Relaxed crystal structures

GeN (P63/mmc), relaxed in r2SCAN+rVV10:
{"group": "P6_3/mmc", "cell": {"a": 3.054, "c": 12.979}, "sites": [["Ge", "4f", "1/3", "2/3", 0.1526], ["N", "4f", "1/3", "2/3", 0.6048]]}

Ba3Ge4 (P-4m2), relaxed in r2SCAN+rVV10:
{"group": "P-4m2", "cell": {"a": 4.666, "c": 9.846}, "sites": [["Ba", "1a", 0, 0, 0], ["Ba", "2g", 0, 0.5, 0.64], ["Ge", "2f", 0.5, 0.5, 0.1252], ["Ge", "2g", 0, 0.5, 0.2634]]}

BaGe6 (R-3m), relaxed in r2SCAN+rVV10:
{"group": "R-3m", "cell": {"a": 4.075, "c": 36.26}, "sites": [["Ba", "3a", 0, 0, 0], ["Ge", "6c", 0, 0, 0.397], ["Ge", "6c", 0, 0, 0.2451], ["Ge", "6c", 0, 0, 0.1772]]}

Ge7N8 (Cm), relaxed in r2SCAN+rVV10:
{"group": "Cm", "cell": {"a": 16.284, "b": 3.082, "c": 8.021, "beta": 91.28}, "sites": [["Ge", "2a", 0.322, 0, 0.683], ["Ge", "2a", 0.6658, 0, 0.3326], ["Ge", "2a", 0.3419, 0, 0.299], ["Ge", "2a", 0.655, 0, 0.7285], ["Ge", "2a", 0.9172, 0, 0.9845], ["Ge", "2a", 0.0687, 0, 0.0332], ["Ge", "2a", 0.4963, 0, 0.609], ["N", "2a", 0.3932, 0, 0.507], ["N", "2a", 0.6005, 0, 0.5184], ["N", "2a", 0.3759, 0, 0.8867], ["N", "2a", 0.5927, 0, 0.1522], ["N", "2a", 0.7625, 0, 0.6702], ["N", "2a", 0.2285, 0, 0.3235], ["N", "2a", 0.8718, 0, 0.1937], ["N", "2a", 0.1375, 0, 0.8498]]}

Ba3Ge4 (Immm), relaxed in r2SCAN+rVV10:
{"group": "Immm", "cell": {"a": 5.045, "b": 19.555, "c": 4.273}, "sites": [["Ba", "2a", 0, 0, 0], ["Ba", "4h", 0, 0.1825, 0.5], ["Ge", "4g", 0, 0.4342, 0], ["Ge", "4h", 0, 0.3619, 0.5]]}

Ba5Ge5N2 (Imm2), relaxed in r2SCAN+rVV10:
{"group": "Imm2", "cell": {"a": 4.226, "b": 27.374, "c": 5.406}, "sites": [["Ba", "2b", 0, 0.5, 0.235], ["Ba", "4d", 0, 0.408, 0.7474], ["Ba", "4d", 0, 0.2059, 0.2985], ["Ge", "2a", 0, 0, 0.1961], ["Ge", "4d", 0, 0.1098, 0.7483], ["Ge", "4d", 0, 0.3284, 0.3094], ["N", "4d", 0, 0.0556, -0.0255]]}

BaGe (I41/amd), relaxed in r2SCAN+rVV10:
{"group": "I4_1/amd", "origin": 1, "cell": {"a": 4.672, "c": 24.099}, "sites": [["Ba", "8e", 0, 0, 0.3059], ["Ge", "8e", 0, 0, 0.1559]]}
